Relaxed structures: amorphous SiO2/HfO2 with an oxide layer of 50% Nb and 50% Pm

Each slab has the added oxide between SiO2 below and HfO2 above. Learned potentials melted, quenched and relaxed it. DFT then relaxed only its middle, for up to 12 steps.

A slab (Hf24Nb4O112Pm4Si24), relaxed in r2SCAN:
168
Lattice="10.5 0 0 0 10.5 0 0 0 29" pbc="T T F"
O 1.002 2.716 5.007
O 2.278 7.878 5.029
O 2.104 0.169 5.07
O 9.487 4.816 5.125
O 1.642 5.239 5.136
O 3.65 2.209 5.273
O 10.461 9.365 5.332
Si 0.465 4.179 5.55
Si 2.14 1.703 5.622
Si 1.547 9.244 5.611
O 4.192 6.049 5.715
Si 2.596 6.413 5.734
O 9.032 7.354 5.715
O 7.857 9.764 5.678
O 6.905 5.936 5.773
O 5.622 3.816 5.872
O 6.033 1.217 6.044
Si 8.516 5.862 5.986
Si 9.152 8.893 6.144
Si 4.952 2.414 6.22
Si 5.515 5.344 6.387
Si 6.982 0.121 6.746
O 0.287 3.91 7.14
O 1.738 9.137 7.215
O 2.01 1.713 7.258
O 2.138 6.531 7.289
O 8.753 5.523 7.55
O 6.092 9.52 7.576
O 8.085 0.843 7.73
O 4.447 2.524 7.771
O 9.304 9.105 7.779
O 5.449 5.414 8.023
O 3.814 0.083 8.138
Si 2.284 7.912 8.111
Si 9.769 4.477 8.24
Si 3.244 1.565 8.3
O 3.886 8.082 8.36
Si 4.805 9.402 8.547
O 8.947 3.163 8.731
Si 8.932 10.371 8.719
O 10.15 0.715 9.355
O 10.341 5.396 9.424
O 1.573 7.461 9.52
Si 6.007 5.51 9.59
O 2.292 4.771 9.679
O 6.63 1.767 9.752
O 2.935 2.079 9.788
Si 7.797 2.924 9.861
O 7.122 4.355 9.949
O 6.518 6.946 10.019
O 5.344 9.801 10.021
O 7.935 9.939 9.964
Si 1.209 5.948 10.063
Si 6.566 0.293 10.462
Si 2.237 3.362 10.488
O 0.691 2.936 10.611
O 4.836 4.946 10.623
Si 10.21 1.666 10.689
O 8.73 2.281 11.08
O 1.103 5.885 11.672
O 0.301 0.7 11.818
Pm 7.521 8.027 11.772
O 2.959 3.657 11.934
O 6.515 0.302 12.032
Si 4.234 4.678 12.063
O 9.47 7.206 12.267
O 7.208 5.763 12.688
O 3.797 6.121 12.722
Si 0.161 6.405 12.902
O 8.827 9.805 12.932
Si 10.223 0.018 13.155
O 5.057 3.982 13.319
O 5.617 8.216 13.263
Si 4.536 7.104 13.762
Pm 7.444 0.996 13.909
O 10.135 5.127 13.888
O 1.117 7.17 13.944
O 0.964 9.999 14.034
Nb 6.768 4.82 14.091
O 9.825 1.24 14.258
O 7.711 3.254 14.283
O 3.549 8.158 14.517
O 5.022 0.749 14.569
O 5.348 6.159 14.851
Nb 5.207 9.514 14.93
Pm 3.277 3.919 15.169
O 6.981 9.621 15.241
O 2.172 1.892 15.368
Nb 0.748 0.798 15.563
Nb 9.624 4.834 15.683
O 7.813 5.496 15.674
Hf 1.892 7.584 15.671
O 0.009 3.207 16.106
O 3.014 6.003 16.063
O 0.228 6.256 16.271
O 1.286 9.568 16.374
O 4.82 3.714 16.652
O 4.708 8.94 16.717
O 10.033 0.828 17.187
Pm 5.494 6.205 17.231
O 9.466 4.674 17.891
O 6.969 1.038 17.967
O 1.768 7.811 18.009
O 4.451 1.002 18.086
O 1.586 4.463 18.104
O 6.721 4.477 18.135
O 6.782 8.044 18.091
O 9.707 8.008 18.134
O 1.674 1.143 18.16
Hf 5.65 2.703 18.2
Hf 0.35 2.774 18.159
Hf 5.706 9.832 18.247
Hf 0.427 9.681 18.268
Hf 0.261 6.25 18.409
O 3.999 6.214 19.076
Hf 3.04 1.039 19.538
O 9.355 2.656 19.46
O 4.133 2.991 19.521
O 4.167 9.493 19.533
Hf 8.159 1.029 19.62
Hf 2.864 4.534 19.631
Hf 8.089 4.605 19.558
Hf 2.969 7.897 19.617
Hf 8.158 7.97 19.552
O 9.374 9.964 19.595
O 9.375 6.236 19.869
O 6.83 2.733 20.045
O 1.647 9.71 19.969
O 6.846 9.8 20.043
O 1.616 2.786 20.063
O 1.589 6.25 20.095
O 6.912 6.276 20.094
O 2.757 1.015 21.707
O 8.004 1.011 21.695
O 2.76 4.512 21.713
O 8.007 4.517 21.697
O 2.757 8.008 21.706
O 8.006 8.009 21.701
O 0.233 1.013 21.896
O 5.478 1.003 21.895
O 0.234 4.51 21.901
O 5.483 4.506 21.904
O 0.232 8.011 21.895
O 5.481 8.004 21.901
Hf 1.351 2.761 22.195
Hf 6.594 2.755 22.178
Hf 1.352 6.261 22.192
Hf 6.6 6.256 22.189
Hf 1.349 9.76 22.186
Hf 6.595 9.756 22.184
Hf 4.013 1.002 23.291
Hf 9.26 1.01 23.28
Hf 4.016 4.503 23.297
Hf 9.261 4.51 23.283
Hf 4.013 8.002 23.292
Hf 9.264 8.01 23.283
O 7.969 2.762 23.646
O 5.165 2.75 23.714
O 2.721 2.755 23.67
O 10.409 2.759 23.716
O 2.721 6.262 23.668
O 5.165 6.252 23.719
O 7.971 6.261 23.662
O 10.411 6.262 23.71
O 2.722 9.759 23.658
O 5.164 9.752 23.717
O 7.969 9.766 23.653
O 10.41 9.76 23.709

A slab (Hf24Nb4O112Pm4Si24), relaxed in r2SCAN:
168
Lattice="10.5 0 0 0 10.5 0 0 0 30" pbc="T T F"
O 3.56 4.599 5.415
O 1.228 3.155 5.618
O 5.62 2.829 5.742
O 6.222 5.467 5.669
O 1.014 5.761 5.768
O 0.452 0.403 6.013
O 6.392 0.08 6.126
Si 5.069 4.354 6.062
Si 2.032 4.522 6.067
O 8.871 6.285 6.083
O 6.923 8.059 6.191
O 0.21 8.219 6.273
Si 7.275 6.494 6.424
Si 0.953 1.858 6.579
Si 10.4 6.647 6.569
Si 6.131 1.59 6.693
Si 10.399 9.663 6.945
Si 7.186 9.444 7.005
O 8.786 9.761 7.116
O 2.431 1.623 7.189
O 7.603 1.926 7.253
O 10.278 2.245 7.633
O 4.848 4.446 7.668
O 2.263 4.556 7.679
O 5.017 1.381 7.847
O 8.531 4.134 8.008
O 7.056 6.276 8.016
Si 8.781 2.547 8.14
O 0.083 6.417 8.179
Si 3.51 1.493 8.381
O 0.661 9.747 8.391
O 6.623 9.384 8.54
Si 3.548 4.322 8.638
Si 7.683 5.137 8.947
O 3.064 0.186 9.19
O 3.448 2.837 9.285
O 8.979 8.279 9.418
Si 9.87 6.912 9.552
Si 1.51 10.362 9.621
O 8.843 2.232 9.746
O 3.489 5.515 9.689
O 6.58 4.412 9.925
Si 7.503 8.867 9.883
O 8.806 5.759 9.955
O 0.682 1.115 10.184
O 0.592 7.047 10.578
Si 10.113 2.15 10.771
O 6.912 7.626 10.819
O 7.583 10.146 10.826
O 1.621 9.417 10.883
O 0.528 3.484 10.964
Si 3.439 5.888 11.252
Si 6.177 4.468 11.514
O 3.099 7.444 11.495
Si 1.549 7.957 11.504
O 4.835 5.343 11.811
O 2.18 5.222 12
O 9.455 1.853 12.246
O 5.955 2.995 12.175
Si 1.592 3.755 12.16
Si 7.448 6.956 12.221
O 2.883 2.761 12.262
O 7.3 5.34 12.273
Pm 7.188 0.855 12.533
O 9.014 7.195 12.547
O 0.887 8.105 12.965
O 4.879 0.798 13.431
O 6.589 7.633 13.406
Si 9.862 8.186 13.51
Nb 4.268 2.662 13.602
O 0.778 3.645 13.561
O 9.043 9.597 13.555
Nb 9.861 2.508 14.202
O 4.011 4.434 14.384
O 8.365 1.147 14.588
O 4.904 8.887 14.836
O 3.169 1.912 14.938
O 5.868 2.626 14.933
O 8.601 3.65 14.897
Si 6.086 7.807 14.933
O 9.938 7.951 15.12
O 2.194 9.661 15.065
Nb 3.798 10.428 15.081
O 5.58 6.359 15.524
O 2.868 6.624 15.459
O 0.283 1.903 15.603
Si 4.093 5.615 15.552
Hf 8.729 9.742 15.629
Nb 7.338 2.482 15.93
O 7.277 8.368 15.882
Pm 1.887 3.413 16.526
Pm 1.358 7.963 16.457
O 7.388 0.651 16.758
O 4.131 0.116 16.856
O 3.961 4.776 16.949
O 0.266 4.876 16.929
O 10.129 9.865 17.015
O 7.179 3.679 17.235
Pm 7.215 5.823 18.049
O 9.342 7.012 18.411
O 2.018 9.458 18.385
O 1.915 1.536 18.488
O 1.945 6.761 18.546
O 5.138 6.989 18.458
O 5.326 1.715 18.621
O 9.153 1.668 18.581
O 2.075 4.199 18.64
Hf 0.218 0.206 18.77
Hf 7.188 0.627 18.765
Hf 0.185 5.399 18.818
Hf 3.759 0.201 18.867
Hf 3.785 5.421 18.955
O 5.738 9.747 19.114
O 5.715 4.61 19.31
O 8.737 4.579 19.259
O 8.456 9.72 19.337
Hf 5.343 8.042 20.109
Hf 9.101 8.011 20.123
Hf 1.96 8.114 20.078
Hf 1.976 2.82 20.156
Hf 5.323 2.91 20.2
Hf 9.153 2.883 20.173
O 0.284 9.275 20.208
O 3.638 9.258 20.317
O 0.344 3.998 20.382
O 7.219 7.142 20.449
O 7.232 1.867 20.516
O 3.631 4.01 20.488
O 0.267 1.471 20.61
O 3.678 1.469 20.588
O 3.698 6.742 20.617
O 0.269 6.759 20.637
O 1.974 2.697 22.283
O 5.476 2.701 22.28
O 8.967 2.704 22.284
O 1.989 7.947 22.276
O 5.483 7.95 22.276
O 8.975 7.951 22.282
O 1.978 0.172 22.472
O 5.482 0.175 22.471
O 8.98 0.174 22.474
O 1.982 5.42 22.475
O 5.482 5.422 22.478
O 8.982 5.425 22.485
Hf 0.229 1.287 22.765
Hf 3.73 1.289 22.76
Hf 7.23 1.293 22.763
Hf 0.234 6.535 22.765
Hf 3.733 6.538 22.762
Hf 7.23 6.541 22.768
Hf 1.98 3.951 23.868
Hf 5.479 3.951 23.868
Hf 8.977 3.952 23.872
Hf 1.984 9.2 23.861
Hf 5.483 9.203 23.86
Hf 8.981 9.204 23.866
O 0.224 2.655 24.238
O 3.729 2.658 24.235
O 7.223 2.659 24.241
O 0.239 7.906 24.232
O 3.737 7.908 24.233
O 7.227 7.91 24.24
O 0.234 5.097 24.298
O 3.728 5.101 24.293
O 7.228 5.102 24.297
O 0.232 10.347 24.291
O 3.731 10.351 24.285
O 7.233 10.353 24.288

A slab (Hf24Nb4O112Pm4Si24), relaxed in r2SCAN:
168
Lattice="10.5 0 0 0 10.5 0 0 0 29" pbc="T T F"
O 8.038 7.598 5.098
O 9.515 9.741 5.121
O 1.297 8.131 5.184
O 1.598 0.231 5.348
O 1.614 5.299 5.301
O 8.597 4.931 5.484
O 2.584 2.646 5.597
O 6.602 9.758 5.577
Si 8.099 9.102 5.728
Si 0.568 9.525 5.681
Si 1.216 6.733 6.024
O 4.185 0.449 6.059
O 0.085 3.268 6.096
Si 1.607 3.85 6.105
Si 8.619 6.443 6.062
Si 2.69 1.112 6.181
O 10.165 6.702 6.464
Si 9.147 3.828 6.559
O 7.977 2.748 6.725
Si 5.559 10.349 6.717
O 8.351 9.051 7.34
O 0.426 9.484 7.307
O 7.773 6.522 7.435
O 2.138 6.81 7.359
O 6.371 1.012 7.464
O 2.039 4.202 7.624
O 2.243 1.185 7.75
O 9.152 0.88 7.925
Si 7.746 1.691 7.921
O 5.19 9.317 7.949
O 9.245 4.48 8.067
Si 9.56 9.828 8.095
Si 2.451 5.575 8.372
Si 8.066 5.465 8.615
O 4.051 5.562 8.617
O 6.657 4.666 8.694
Si 2.373 1.149 9.353
O 7.475 2.173 9.436
Si 5.312 5.014 9.484
Si 4.971 9.79 9.536
O 3.769 0.382 9.643
O 9.708 9.286 9.612
O 1.649 5.78 9.773
O 0.993 0.569 9.977
O 2.503 2.585 10.094
O 8.42 6.037 10.077
O 6.375 10.383 10.144
O 4.894 3.615 10.176
O 4.433 8.608 10.509
O 5.855 6.076 10.586
Si 7.326 1.117 10.664
Si 10.21 10.383 10.7
O 8.878 0.744 11.008
Si 3.596 3.269 11.056
Si 7.328 5.872 11.285
Si 1.909 5.793 11.383
O 3.011 4.644 11.67
O 2.533 7.253 11.83
O 7.375 4.384 11.925
O 6.689 1.752 11.993
Si 3.923 8.147 11.978
O 0.237 9.843 12.136
O 4.116 2.41 12.317
O 0.679 5.56 12.396
O 7.719 7.011 12.383
O 5.101 7.276 12.639
O 1.615 1.553 13.148
O 3.577 9.269 13.086
Nb 6.427 3.206 13.208
Si 0.572 0.322 13.456
O 5.555 4.912 13.693
O 9.728 1.111 13.873
Pm 0.4 7.404 13.909
Pm 10.339 3.803 14.036
Si 5.255 6.446 14.005
Si 8.003 6.858 13.981
Nb 3.292 2.158 14.11
O 7.922 2.931 14.207
O 8.914 5.584 14.186
O 1.124 9.695 14.464
O 5.195 2.49 14.65
O 2.501 3.721 14.714
O 8.809 8.106 14.652
O 3.964 6.819 14.846
O 6.59 7.042 14.821
O 7.116 10.374 14.925
Hf 3.112 9.113 15.032
O 3.175 0.746 15.243
Nb 8.352 1.16 15.393
O 0.61 5.381 15.477
O 1.879 7.55 15.532
Hf 2.652 5.545 15.863
O 10.104 2.486 16.041
Hf 7.5 8.868 16.281
O 4.554 9.178 16.373
O 9.187 10.251 16.451
O 4.465 4.832 16.572
O 7.447 2.075 16.681
Pm 5.336 2.699 17.188
O 1.848 3.249 17.605
Pm 10.345 6.12 17.618
O 8.891 8.007 17.578
O 6.826 10.226 17.733
O 1.211 0.595 17.838
Nb 0.204 2.378 17.772
O 6.801 4.514 17.846
O 2.149 5.733 17.78
O 6.412 7.638 17.769
O 0.964 8.105 17.986
Hf 5.226 5.81 18.178
Hf 10.208 9.651 18.247
Hf 4.962 9.35 18.308
O 4.22 0.958 18.401
O 9.698 3.866 18.528
O 4.023 7.393 18.59
O 9.399 1.175 18.77
O 4.205 4.302 19.147
Hf 2.488 0.672 19.447
Hf 2.295 4.3 19.366
Hf 7.724 7.708 19.435
Hf 7.613 0.588 19.456
Hf 7.879 4.329 19.469
O 8.902 6.112 19.466
Hf 2.256 7.784 19.455
O 3.486 9.447 19.704
O 8.856 9.392 19.725
O 6.84 2.458 19.786
O 1.413 2.458 19.932
O 1.27 5.997 20.001
O 6.402 5.981 19.955
O 6.303 9.41 19.994
O 1.065 9.591 19.97
O 2.37 0.727 21.602
O 7.62 0.727 21.607
O 2.368 4.227 21.605
O 7.62 4.227 21.608
O 2.37 7.727 21.601
O 7.622 7.726 21.607
O 5.092 0.727 21.799
O 10.342 0.727 21.795
O 5.09 4.225 21.798
O 10.34 4.228 21.799
O 5.094 7.726 21.798
O 10.341 7.728 21.798
Hf 0.956 2.478 22.086
Hf 6.208 2.477 22.091
Hf 0.956 5.979 22.085
Hf 6.207 5.975 22.089
Hf 0.957 9.477 22.084
Hf 6.208 9.477 22.088
Hf 3.62 0.725 23.188
Hf 8.873 0.726 23.19
Hf 3.619 4.225 23.189
Hf 8.87 4.226 23.193
Hf 3.62 7.726 23.186
Hf 8.871 7.727 23.191
O 2.325 2.479 23.561
O 4.767 2.476 23.616
O 7.577 2.479 23.566
O 10.018 2.475 23.612
O 2.324 5.981 23.56
O 4.765 5.975 23.611
O 7.575 5.978 23.565
O 10.018 5.977 23.613
O 2.326 9.48 23.558
O 4.767 9.475 23.611
O 7.576 9.479 23.564
O 10.019 9.477 23.611

A slab (Hf24Nb4O112Pm4Si24), relaxed in r2SCAN:
168
Lattice="10.5 0 0 0 10.5 0 0 0 30" pbc="T T F"
O 3.55 8.438 5.406
O 6.117 7.909 5.468
O 8.722 7.001 5.639
O 0.806 8.001 5.6
O 2.307 5.9 5.847
Si 2.321 7.546 6.028
O 5.354 0.035 6.065
O 6.654 5.325 6.108
Si 4.986 8.916 6.093
Si 7.18 6.887 6.198
O 6.625 2.439 6.47
Si 10.06 7.42 6.505
O 7.717 10.283 6.934
Si 6.469 0.862 6.99
O 0.992 3.598 7.041
Si 6.401 3.985 7.051
Si 1.484 5.181 7.096
O 0.138 6.085 7.265
O 4.889 4.062 7.62
O 2.421 7.739 7.643
O 9.618 8.591 7.556
O 7.299 7.582 7.684
O 4.834 8.659 7.699
Si 8.091 9.01 7.921
O 7.447 4.266 8.25
O 2.571 5.163 8.322
Si 1.266 2.675 8.376
O 0.709 1.144 8.488
Si 3.432 8.661 8.493
O 2.777 10.134 8.486
O 6.251 1.048 8.615
O 2.889 2.609 8.567
Si 3.678 4.028 8.687
O 8.062 9.833 9.361
Si 1.501 0.091 9.458
O 0.776 3.58 9.579
Si 7.318 0.76 9.817
Si 7.769 3.908 9.831
O 3.633 7.873 9.878
O 0.951 9.109 9.907
O 7.989 2.267 9.973
O 4.242 3.95 10.182
O 9.113 4.688 10.203
Si 0.059 4.364 10.779
O 1.55 0.944 10.858
O 6.781 4.628 10.909
O 0.774 5.834 10.968
Nb 1.085 7.705 11.234
O 6.787 0.392 11.294
O 4.452 1.377 11.349
Si 4.167 7.777 11.415
Si 4.104 2.962 11.479
O 5.029 6.443 11.65
O 4.874 9.187 11.713
O 0.095 3.184 11.91
Si 1.313 2.09 12.041
O 2.61 3.055 12.03
Si 5.375 0.206 12.057
Si 5.857 5.104 12.16
O 2.722 7.715 12.195
O 10.46 8.373 12.367
O 5.074 3.712 12.507
O 9.541 5.702 13.231
O 1.208 1.301 13.43
O 6.375 5.509 13.65
O 5.264 0.348 13.656
Pm 10.166 10.059 14.144
O 8.101 0.262 14.156
O 3.915 5.012 14.537
O 1.755 9.164 14.548
O 1.199 4.477 14.832
Nb 10.175 6.05 14.789
Pm 3.141 0.454 14.858
Si 5.456 5.394 15.016
O 9.823 7.91 15.108
O 9.452 2.857 15.235
O 1.976 6.675 15.238
Hf 6.675 0.231 15.402
Si 2.579 5.149 15.429
O 2.777 2.509 15.737
Nb 0.668 2.62 15.805
Si 2.171 8.225 15.772
O 5.933 4.088 15.925
O 5.379 6.702 15.887
O 0.698 0.79 15.973
O 8.919 5.636 16.098
O 3.673 8.786 16.058
O 4.932 1.132 16.192
O 6.769 8.972 16.211
Hf 4.487 2.917 16.853
Pm 8.137 3.587 16.941
O 7.554 1.167 16.957
O 2.965 4.742 16.953
O 1.279 8.217 17.124
Pm 8.669 7.896 17.161
O 0.436 3.647 17.376
Hf 5.215 8.114 17.365
O 6.769 6.988 18.154
O 6.085 2.671 18.42
O 3.894 6.89 18.448
O 8.82 9.884 18.64
O 3.612 2.934 18.678
O 3.801 9.373 18.672
O 6.245 9.795 18.729
O 8.701 2.487 18.838
Hf 1.911 4.147 18.777
Nb 7.301 0.888 18.917
O 9.11 6.31 18.854
Hf 2.105 8.158 18.96
O 1.23 2.216 19.248
O 1.588 6.124 19.224
O 1.217 10.053 19.171
Si 1.67 0.857 19.987
Hf 7.299 6.402 19.984
O 5.77 4.926 20.12
Hf 4.94 3.01 20.184
Hf 4.187 6.284 20.315
Hf 4.841 9.664 20.31
Hf 9.803 9.653 20.341
O 5.768 1.109 20.369
Hf 9.876 2.638 20.383
O 0.525 4.264 20.382
Hf 10.284 6.14 20.414
O 0.517 8.037 20.368
O 5.715 7.716 20.496
O 3.12 0.826 20.709
O 8.375 0.875 20.73
O 3.281 4.423 20.689
O 8.469 4.721 20.824
O 8.465 7.916 20.84
O 3.186 8.045 20.832
O 0.406 0.89 21.043
O 4.382 9.727 22.447
O 4.378 2.737 22.453
O 9.628 2.734 22.451
O 4.379 6.226 22.451
O 9.628 6.231 22.451
O 9.634 9.729 22.451
O 1.849 2.73 22.642
O 7.099 2.731 22.645
O 1.85 6.228 22.642
O 7.1 6.229 22.647
O 1.854 9.73 22.649
O 7.105 9.728 22.639
Hf 2.966 0.981 22.932
Hf 8.217 0.981 22.927
Hf 2.969 4.48 22.933
Hf 8.218 4.48 22.933
Hf 2.969 7.978 22.929
Hf 8.22 7.979 22.933
Hf 0.38 2.73 24.036
Hf 5.631 2.729 24.038
Hf 0.382 6.229 24.036
Hf 5.631 6.228 24.039
Hf 0.381 9.728 24.038
Hf 5.634 9.727 24.031
O 4.334 0.982 24.402
O 9.582 0.983 24.404
O 4.335 4.487 24.412
O 9.586 4.487 24.409
O 4.338 7.98 24.401
O 9.588 7.981 24.408
O 1.525 0.981 24.461
O 6.775 0.977 24.452
O 1.529 4.477 24.459
O 6.779 4.476 24.463
O 1.53 7.977 24.459
O 6.78 7.981 24.459

A slab (Hf24Nb4O112Pm4Si24), relaxed in r2SCAN:
168
Lattice="10.5 0 0 0 10.5 0 0 0 30" pbc="T T F"
O 10.174 3.996 5.393
O 0.719 6.55 5.461
O 10.313 9.225 5.553
O 7.575 3.194 5.695
O 9.475 1.37 5.784
O 2.319 4.42 5.771
O 6.128 1.006 5.871
O 4.923 3.544 6.045
Si 0.816 5 6.025
Si 9.132 2.937 6.101
Si 0.765 8.012 6.164
O 2.261 8.677 6.224
O 4.152 6.164 6.313
Si 10.264 0.127 6.438
Si 6.217 2.586 6.372
O 5.412 8.695 6.447
Si 3.755 4.588 6.544
O 3.888 0.28 6.624
O 1.303 0.606 6.654
Si 5.433 10.312 6.765
Si 2.505 10.096 7.026
Si 4.936 7.294 7.19
O 0.504 5.069 7.623
O 6.242 6.45 7.637
O 9.269 3.171 7.705
O 0.287 7.834 7.709
O 9.679 10.195 7.9
O 6.409 2.52 7.997
O 3.454 4.271 8.108
O 8.171 8.088 8.058
O 6.099 10.469 8.248
Si 9.75 4.507 8.49
O 4.032 7.667 8.494
Si 9.619 8.668 8.458
O 8.523 5.543 8.617
Si 7.463 6.754 8.63
O 2.544 9.824 8.618
Si 6.594 1.3 9.058
Si 3.375 8.761 9.53
Si 3.242 4.076 9.664
O 8.052 1.226 9.78
O 2.102 2.899 9.903
O 10.211 4.113 9.972
O 9.884 8.467 10.019
O 6.904 7.059 10.101
O 5.444 1.437 10.201
O 4.69 3.95 10.402
O 2.585 5.381 10.401
O 4.455 9.54 10.445
O 2.311 8.078 10.558
Si 0.735 3.151 10.777
Si 4.597 0.479 11.231
Si 8.829 1.162 11.217
O 10.345 1.819 11.166
Si 9.499 8.621 11.565
Si 6.989 6.842 11.704
O 8.914 10.117 11.738
O 3.254 0.982 11.911
Si 5.205 4.304 11.915
O 6.525 5.269 11.921
Si 2.376 5.168 12.002
O 1.229 4.005 12.088
O 8.56 7.38 12.062
Si 1.959 8.078 12.128
O 7.947 1.915 12.336
O 0.409 8.611 12.425
O 5.756 0.311 12.452
O 3.851 4.907 12.646
O 6.025 7.707 12.587
O 5.596 2.977 12.724
O 1.791 6.526 12.687
Si 6.496 1.679 13.046
O 2.986 8.897 13.018
Pm 2.136 0.588 13.943
Pm 4.998 8.87 14.085
O 1.671 2.799 14.346
O 6.643 1.494 14.624
O 4.153 0.482 14.827
Pm 0.156 7.178 14.933
O 9.7 4.83 14.999
Nb 0.233 3.292 15.343
O 1.567 8.905 15.334
O 9.868 1.659 15.572
O 8.682 7.761 15.724
O 4.02 8.123 15.964
Nb 5.47 1.092 16.16
O 1.776 0.525 16.513
O 6.674 10.246 16.715
Nb 2.769 9.172 16.811
O 0.348 6.408 16.931
Pm 8.532 5.667 17.05
O 5.609 2.598 17.142
O 0.723 3.273 17.113
Hf 8.039 8.82 17.303
O 4.218 0.003 17.355
Nb 0.198 1.077 17.392
O 9.684 10.08 17.443
O 6.797 7.17 17.458
O 1.945 8.335 18.279
O 9.287 7.763 18.625
O 9.437 2.093 18.657
O 7.075 4.861 18.778
O 1.786 5.017 18.924
O 4.553 5.014 18.941
O 9.713 5.032 18.947
Hf 0.637 6.715 18.93
O 1.365 1.519 18.968
O 4.571 8.387 18.959
Hf 5.76 6.645 19.138
Hf 5.426 10.319 19.108
O 4.305 1.629 19.248
O 7.175 9.184 19.248
Hf 5.737 3.193 19.34
Hf 0.593 3.42 19.29
O 6.828 1.293 19.38
Hf 8.512 1.631 20.414
Hf 2.835 1.398 20.528
Hf 3.185 5.043 20.472
Hf 8.359 5.02 20.487
O 7.237 6.766 20.543
O 1.998 6.865 20.528
Hf 8.582 8.388 20.483
Hf 3.163 8.475 20.494
O 2.052 10.085 20.62
O 2.011 3.276 20.745
O 7.271 3.309 20.737
O 9.802 3.293 20.934
O 4.534 6.717 20.949
O 9.835 6.762 20.914
O 4.64 10.169 20.935
O 9.333 10.28 20.853
O 4.59 3.463 20.983
O 3.37 1.526 22.594
O 8.621 1.528 22.598
O 3.361 5.012 22.596
O 8.611 5.012 22.598
O 3.368 8.516 22.595
O 8.62 8.516 22.596
O 0.644 1.518 22.788
O 5.895 1.521 22.791
O 0.638 5.014 22.793
O 5.887 5.02 22.797
O 0.644 8.512 22.785
O 5.89 8.517 22.792
Hf 4.774 3.269 23.083
Hf 10.021 3.265 23.084
Hf 4.774 6.767 23.084
Hf 10.026 6.763 23.081
Hf 4.78 10.27 23.08
Hf 10.031 10.265 23.078
Hf 2.112 1.517 24.176
Hf 7.363 1.52 24.181
Hf 2.107 5.012 24.18
Hf 7.358 5.018 24.184
Hf 2.111 8.513 24.176
Hf 7.361 8.517 24.178
O 8.651 6.765 24.549
O 3.402 10.269 24.545
O 8.654 10.27 24.545
O 0.956 3.264 24.61
O 3.398 3.266 24.554
O 6.207 3.268 24.612
O 8.648 3.268 24.559
O 0.959 6.766 24.608
O 3.399 6.765 24.551
O 6.209 6.772 24.614
O 0.963 10.263 24.603
O 6.214 10.269 24.606
